Relaxed crystal structures

Mn3AsH (P4/mmm), relaxed in r2SCAN:
{"group": "P4/mmm", "cell": {"a": 3.778, "c": 4.084}, "sites": [["Mn", "1a", 0, 0, 0], ["Mn", "2e", 0, 0.5, 0.5], ["As", "1c", 0.5, 0.5, 0], ["H", "1b", 0, 0, 0.5]]}

Mn3Fe3Ga2 (P-4m2), relaxed in r2SCAN:
{"group": "P-4m2", "cell": {"a": 3.68, "c": 7.714}, "sites": [["Mn", "1a", 0, 0, 0], ["Fe", "1b", 0.5, 0.5, 0], ["Fe", "1c", 0.5, 0.5, 0.5], ["Fe", "1d", 0, 0, 0.5], ["Mn", "2g", 0, 0.5, 0.2449], ["Ga", "2g", 0, 0.5, 0.7451]]}

MnGaAl (P4/nmm), relaxed in r2SCAN:
{"group": "P4/nmm", "origin": 2, "cell": {"a": 3.811, "c": 6.151}, "sites": [["Mn", "2a", 0.75, 0.25, 0], ["Al", "2c", 0.25, 0.25, 0.2974], ["Ga", "2c", 0.25, 0.25, 0.7187]]}

Hf2Mn3Ni (P63/mmc), relaxed in r2SCAN:
{"group": "P6_3/mmc", "cell": {"a": 5.186, "c": 8.009}, "sites": [["Hf", "4f", "1/3", "2/3", 0.061], ["Ni", "2a", 0, 0, 0], ["Mn", "6h", 0.8331, 0.6662, 0.25]]}
